Relaxed structures: P-6m2 LiPd(10-10) on P6/mmm BaAg5(10-10)

9 cells of LiPd(10-10) on 4 of BaAg5(10-10), with [1-21-6] along [0001]; the film is strained by +4.9% and −1.7% in the plane and −0.5% along its normal. The learned potential PET-MAD placed the film on the substrate, for up to three pairs of terminations. DFT then relaxed up to 6 Å on each side of the interface, with the rest of the substrate held and the rest of the film rigid, and the same atoms of each slab alone.

The interface (60 Ag, 12 Ba, 45 Li and 45 Pd atoms), relaxed in r2SCAN+rVV10:
162
Lattice="9.0812 0 0 0 11.6499 0 0 0 38.4" pbc="T T F"
Ba 0.004 2.912 6.561
Ba 4.544 2.912 6.561
Ba 0.004 8.737 6.561
Ba 4.544 8.737 6.561
Ag 2.266 5.824 6.721
Ag 6.806 5.824 6.721
Ag 2.266 11.649 6.721
Ag 6.806 11.649 6.721
Ag 4.537 0.003 8.382
Ag 9.077 0.003 8.382
Ag 4.537 5.828 8.382
Ag 9.077 5.828 8.382
Ag 2.268 1.476 9.152
Ag 6.808 1.476 9.152
Ag 2.268 4.35 9.157
Ag 6.809 4.35 9.157
Ag 2.268 7.301 9.152
Ag 6.808 7.301 9.152
Ag 2.268 10.175 9.157
Ag 6.809 10.175 9.157
Ag 4.538 2.913 9.964
Ag 9.079 2.913 9.964
Ag 4.538 8.739 9.964
Ag 9.079 8.739 9.964
Ba 0 0 11.671
Ba 4.541 0 11.671
Ag 2.27 2.913 11.671
Ag 6.811 2.913 11.671
Ba 0 5.825 11.671
Ba 4.541 5.825 11.671
Ag 2.27 8.737 11.671
Ag 6.811 8.737 11.671
Ag 0 2.913 13.353
Ag 4.541 2.913 13.353
Ag 0 8.737 13.353
Ag 4.541 8.737 13.353
Ag 2.27 1.456 14.194
Ag 6.811 1.456 14.194
Ag 2.27 4.369 14.194
Ag 6.811 4.369 14.194
Ag 2.27 7.281 14.194
Ag 6.811 7.281 14.194
Ag 2.27 10.194 14.194
Ag 6.811 10.194 14.194
Ag 0 0 15.035
Ag 4.541 0 15.035
Ag 0 5.825 15.035
Ag 4.541 5.825 15.035
Ag 6.808 0.004 16.634
Ba 4.459 2.927 16.613
Ba 9.038 2.988 16.647
Ag 2.265 0.016 16.712
Ba 0.046 8.677 16.737
Ag 2.282 5.832 16.832
Ag 6.834 5.796 16.793
Ba 4.538 8.669 16.759
Ag 4.55 11.608 18.441
Ag 0.03 0.036 18.452
Ag 4.531 5.704 18.664
Ag 0.099 5.856 18.771
Ag 6.866 10.134 18.939
Ag 6.803 1.373 19.089
Ag 2.172 10.209 19.147
Ag 6.718 7.289 19.162
Ag 2.462 1.423 19.331
Ag 2.379 7.356 19.296
Ag 7.011 4.427 19.486
Ag 0.093 2.586 19.596
Ag 4.753 3.003 19.571
Ag 2.27 4.384 19.76
Ag 8.962 8.668 19.973
Ag 4.502 9.155 20.024
Pd 4.844 5.074 21.444
Li 5.341 0.572 21.482
Pd 0.865 6.426 21.487
Pd 7.884 1.197 21.596
Pd 2.044 8.938 21.6
Pd 6.972 10.203 21.603
Pd 2.934 11.498 21.561
Pd 8.87 3.944 21.715
Pd 5.942 7.687 21.696
Li 0.396 10.883 21.699
Pd 3.553 2.526 21.753
Li 7.402 5.804 21.95
Li 1.232 1.829 22.037
Li 6.34 3.15 21.992
Li 3.473 7.022 21.994
Li 2.346 4.586 22.356
Li 8.477 8.302 22.424
Li 4.524 9.737 22.473
Pd 3.429 1.116 23.934
Pd 8.466 2.477 23.921
Pd 4.428 3.79 23.912
Pd 5.439 6.316 23.891
Pd 1.446 7.635 23.9
Pd 2.457 10.217 23.923
Pd 7.502 11.51 23.887
Pd 0.418 5.121 23.957
Pd 6.492 8.941 23.985
Li 0.924 0.512 24.51
Li 5.966 1.799 24.454
Li 6.98 4.409 24.511
Li 1.929 3.08 24.561
Li 7.961 6.967 24.649
Li 3.962 8.263 24.607
Li 9.05 9.632 24.62
Li 2.963 5.73 24.667
Li 5.029 10.949 24.667
Pd 8.022 1.15 26.239
Pd 3.989 2.443 26.239
Pd 9.023 3.753 26.251
Pd 4.993 5.036 26.256
Pd 0.957 6.351 26.275
Pd 5.987 7.615 26.261
Pd 1.968 8.918 26.252
Pd 7.022 10.227 26.269
Pd 2.967 11.503 26.267
Li 5.499 0.508 27.045
Li 1.463 1.802 27.045
Li 6.508 3.096 27.045
Li 2.472 4.391 27.045
Li 7.517 5.685 27.045
Li 3.481 6.98 27.045
Li 8.526 8.274 27.045
Li 4.49 9.569 27.045
Li 0.454 10.863 27.045
Pd 3.484 1.156 28.607
Pd 8.529 2.45 28.607
Pd 4.493 3.745 28.607
Pd 0.457 5.039 28.607
Pd 5.502 6.333 28.607
Pd 1.466 7.628 28.607
Pd 6.511 8.922 28.607
Pd 2.475 10.217 28.607
Pd 7.52 11.511 28.607
Li 0.967 0.516 29.442
Li 6.012 1.81 29.442
Li 1.976 3.105 29.442
Li 7.021 4.399 29.442
Li 2.985 5.694 29.442
Li 8.03 6.988 29.442
Li 3.994 8.282 29.442
Li 9.039 9.577 29.442
Li 5.003 10.871 29.442
Pd 8.027 1.155 30.953
Pd 3.991 2.449 30.953
Pd 9.036 3.744 30.953
Pd 5 5.038 30.953
Pd 0.963 6.333 30.953
Pd 6.009 7.627 30.953
Pd 1.972 8.921 30.953
Pd 7.018 10.216 30.953
Pd 2.982 11.51 30.953
Li 5.502 0.508 31.885
Li 1.466 1.803 31.885
Li 6.511 3.097 31.885
Li 2.475 4.392 31.885
Li 7.52 5.686 31.885
Li 3.484 6.981 31.885
Li 8.529 8.275 31.885
Li 4.493 9.569 31.885
Li 0.457 10.864 31.885

The strained slab of P-6m2 LiPd(10-10) alone (45 Li and 45 Pd atoms), relaxed in r2SCAN+rVV10:
90
Lattice="9.0812 0 0 0 11.6499 0 0 0 24" pbc="T T F"
Pd 7.867 1.222 6.916
Pd 3.833 2.517 6.918
Pd 8.876 3.812 6.915
Pd 4.84 5.107 6.918
Pd 0.808 6.4 6.913
Pd 5.848 7.696 6.916
Pd 1.816 8.99 6.914
Pd 6.858 10.283 6.916
Pd 2.824 11.579 6.917
Li 1.316 1.873 7.146
Li 6.364 3.171 7.147
Li 5.356 0.58 7.156
Li 2.326 4.46 7.156
Li 7.373 5.76 7.161
Li 3.337 7.051 7.157
Li 8.386 8.346 7.181
Li 4.344 9.64 7.165
Li 0.31 10.932 7.16
Pd 3.452 1.171 9.185
Pd 8.496 2.466 9.182
Pd 4.459 3.761 9.185
Pd 0.422 5.056 9.182
Pd 5.47 6.35 9.184
Pd 1.43 7.645 9.182
Pd 6.48 8.937 9.184
Pd 2.442 10.232 9.184
Pd 7.488 11.526 9.183
Li 0.942 0.528 9.729
Li 5.986 1.819 9.727
Li 1.95 3.115 9.729
Li 6.995 4.406 9.727
Li 2.958 5.704 9.727
Li 8.005 6.995 9.739
Li 3.969 8.292 9.732
Li 9.015 9.588 9.741
Li 4.98 10.881 9.728
Pd 8.034 1.154 11.473
Pd 3.997 2.449 11.475
Pd 9.044 3.743 11.473
Pd 5.007 5.038 11.474
Pd 0.97 6.332 11.474
Pd 6.015 7.627 11.475
Pd 1.979 8.921 11.474
Pd 7.025 10.215 11.474
Pd 2.989 11.509 11.474
Li 5.513 0.506 12.244
Li 1.477 1.801 12.244
Li 6.522 3.095 12.244
Li 2.486 4.389 12.244
Li 7.531 5.684 12.244
Li 3.495 6.978 12.244
Li 8.54 8.273 12.244
Li 4.504 9.567 12.244
Li 0.468 10.862 12.244
Pd 3.498 1.154 13.806
Pd 8.543 2.449 13.806
Pd 4.507 3.743 13.806
Pd 0.471 5.038 13.806
Pd 5.516 6.332 13.806
Pd 1.48 7.627 13.806
Pd 6.525 8.921 13.806
Pd 2.489 10.215 13.806
Pd 7.534 11.51 13.806
Li 0.981 0.514 14.641
Li 6.026 1.809 14.641
Li 1.99 3.103 14.641
Li 7.035 4.398 14.641
Li 2.999 5.692 14.641
Li 8.044 6.987 14.641
Li 4.008 8.281 14.641
Li 9.053 9.575 14.641
Li 5.017 10.87 14.641
Pd 8.041 1.154 16.152
Pd 4.005 2.448 16.152
Pd 9.05 3.743 16.152
Pd 5.014 5.037 16.152
Pd 0.978 6.331 16.152
Pd 6.023 7.626 16.152
Pd 1.987 8.92 16.152
Pd 7.032 10.215 16.152
Pd 2.996 11.509 16.152
Li 5.516 0.507 17.084
Li 1.48 1.802 17.084
Li 6.525 3.096 17.084
Li 2.489 4.39 17.084
Li 7.534 5.685 17.084
Li 3.498 6.979 17.084
Li 8.543 8.274 17.084
Li 4.507 9.568 17.084
Li 0.471 10.863 17.084

The interface (60 Ag, 12 Ba, 45 Li and 45 Pd atoms), relaxed in r2SCAN+rVV10:
162
Lattice="9.0812 0 0 0 11.6499 0 0 0 40.32" pbc="T T F"
Ag 4.536 0.002 7.299
Ag 9.076 0.002 7.299
Ag 4.536 5.827 7.299
Ag 9.076 5.827 7.299
Ag 2.267 1.421 8.048
Ag 6.807 1.421 8.048
Ag 2.267 4.408 8.047
Ag 6.807 4.408 8.047
Ag 2.267 7.246 8.048
Ag 6.807 7.246 8.048
Ag 2.267 10.233 8.047
Ag 6.807 10.233 8.047
Ag 4.536 2.915 8.644
Ag 9.077 2.915 8.644
Ag 4.536 8.74 8.644
Ag 9.077 8.74 8.644
Ba 4.534 0 10.488
Ba 9.075 0 10.488
Ag 2.269 2.914 10.482
Ag 6.809 2.914 10.482
Ba 4.534 5.824 10.488
Ba 9.075 5.824 10.488
Ag 2.269 8.739 10.482
Ag 6.809 8.739 10.482
Ag 0 2.913 12.153
Ag 4.541 2.913 12.153
Ag 0 8.737 12.153
Ag 4.541 8.737 12.153
Ag 2.27 1.456 12.993
Ag 6.811 1.456 12.993
Ag 2.27 4.369 12.993
Ag 6.811 4.369 12.993
Ag 2.27 7.281 12.993
Ag 6.811 7.281 12.993
Ag 2.27 10.194 12.993
Ag 6.811 10.194 12.993
Ag 0 0 13.834
Ag 4.541 0 13.834
Ag 0 5.825 13.834
Ag 4.541 5.825 13.834
Ag 2.27 0 15.516
Ag 6.811 0 15.516
Ba 0 2.913 15.516
Ba 4.541 2.913 15.516
Ag 2.27 5.825 15.516
Ag 6.811 5.825 15.516
Ba 0 8.737 15.516
Ba 4.541 8.737 15.516
Ag 4.57 5.849 17.215
Ag 0.013 5.87 17.194
Ag 4.512 11.626 17.204
Ag 9.069 11.604 17.178
Ag 6.791 1.425 17.921
Ag 2.293 4.402 17.932
Ag 2.21 1.468 17.985
Ag 6.868 4.36 17.989
Ag 2.331 7.331 18.07
Ag 6.842 7.312 18.071
Ag 6.755 10.147 18.071
Ag 2.24 10.166 18.073
Ag 4.54 2.917 18.673
Ag 9.079 2.925 18.809
Ag 0.007 8.733 18.989
Ag 4.538 8.734 19.088
Ag 6.696 2.638 20.399
Ag 2.375 3.136 20.404
Ba 8.717 0.033 20.51
Ba 0.425 5.815 20.535
Ba 4.056 0.131 20.559
Ba 5.053 5.684 20.583
Ag 6.842 8.684 20.753
Ag 2.248 8.837 20.795
Pd 9.056 8.658 22.503
Pd 3.875 7.384 22.644
Pd 5.059 9.915 22.6
Pd 6.169 0.916 22.652
Pd 2.847 4.761 22.665
Pd 2.006 2.09 22.771
Pd 7.009 3.577 22.799
Pd 7.84 6.151 22.786
Pd 1.19 11.149 22.77
Li 4.507 2.844 23.045
Li 8.582 1.556 23.407
Li 0.427 4.092 23.369
Li 1.44 6.834 23.444
Li 6.436 8.047 23.381
Li 2.554 9.272 23.438
Li 7.54 10.466 23.363
Li 3.582 0.232 23.609
Li 5.422 5.434 23.631
Pd 3.434 6.075 25.03
Pd 4.501 8.654 25.04
Pd 0.478 9.914 25.047
Pd 5.562 11.229 25.005
Pd 1.481 0.866 25.095
Pd 6.514 2.183 25.058
Pd 2.481 3.474 25.055
Pd 7.524 4.797 25.11
Pd 8.513 7.403 25.054
Li 8.044 0.232 25.783
Li 4.028 1.562 25.809
Li 9.041 2.828 25.825
Li 4.974 4.093 25.818
Li 0.949 5.417 25.793
Li 7.024 9.315 25.832
Li 6.015 6.74 25.853
Li 1.974 8.003 25.852
Li 2.99 10.581 25.853
Pd 6.015 0.875 27.405
Pd 1.982 2.179 27.418
Pd 7.018 3.477 27.421
Pd 2.983 4.78 27.409
Pd 8.041 6.077 27.434
Pd 3.996 7.358 27.406
Pd 9.04 8.657 27.416
Pd 5.006 9.95 27.399
Pd 0.96 11.235 27.427
Li 3.491 0.239 28.224
Li 8.536 1.533 28.224
Li 4.5 2.828 28.224
Li 0.464 4.122 28.224
Li 5.509 5.417 28.224
Li 1.473 6.711 28.224
Li 6.518 8.005 28.224
Li 2.482 9.3 28.224
Li 7.527 10.594 28.224
Pd 1.476 0.887 29.786
Pd 6.521 2.182 29.786
Pd 2.485 3.476 29.786
Pd 7.53 4.77 29.786
Pd 3.494 6.065 29.786
Pd 8.539 7.359 29.786
Pd 4.503 8.654 29.786
Pd 0.467 9.948 29.786
Pd 5.512 11.242 29.786
Li 8.04 0.247 30.621
Li 4.004 1.542 30.621
Li 9.049 2.836 30.621
Li 5.013 4.13 30.621
Li 0.977 5.425 30.621
Li 6.022 6.719 30.621
Li 1.986 8.014 30.621
Li 7.031 9.308 30.621
Li 2.995 10.603 30.621
Pd 6.019 0.886 32.132
Pd 1.982 2.181 32.132
Pd 7.027 3.475 32.132
Pd 2.991 4.77 32.132
Pd 8.037 6.064 32.132
Pd 4 7.358 32.132
Pd 9.046 8.653 32.132
Pd 5.01 9.947 32.132
Pd 0.973 11.242 32.132
Li 3.493 0.24 33.064
Li 8.539 1.534 33.064
Li 4.503 2.829 33.064
Li 0.466 4.123 33.064
Li 5.511 5.418 33.064
Li 1.475 6.712 33.064
Li 6.52 8.006 33.064
Li 2.484 9.301 33.064
Li 7.53 10.595 33.064
